Relaxed surfaces of CuGeAsS (Pmn21)

Miller indices refer to the conventional cell with roughly a = 3.9 Å, b = 7.7 Å, c = 5.5 Å. A slab's termination, or an adsorbate's site, needn't be the most stable one. Unless it was free, the lattice is the bulk crystal's, which may come from another functional.

A (010) slab (4 As, 4 Cu, 4 Ge and 4 S atoms), relaxed in r2SCAN:
16
Lattice="3.8482 0 0 0 5.4596 0 0 0 27.7216" pbc="T T F"
S 0 1.173 7.075
Cu 1.924 2.176 7.502
As 1.924 4.035 8.91
Ge 0 0.098 9.018
Ge 1.924 2.813 11.044
As 0 1.286 11.17
S 1.924 3.968 12.96
Cu 0 5.214 13.001
Cu 1.924 2.484 14.721
S 0 1.238 14.761
As 1.924 4.015 16.552
Ge 0 0.083 16.677
Ge 1.924 2.827 18.704
As 0 1.305 18.812
Cu 0 4.906 20.22
S 1.924 3.903 20.646
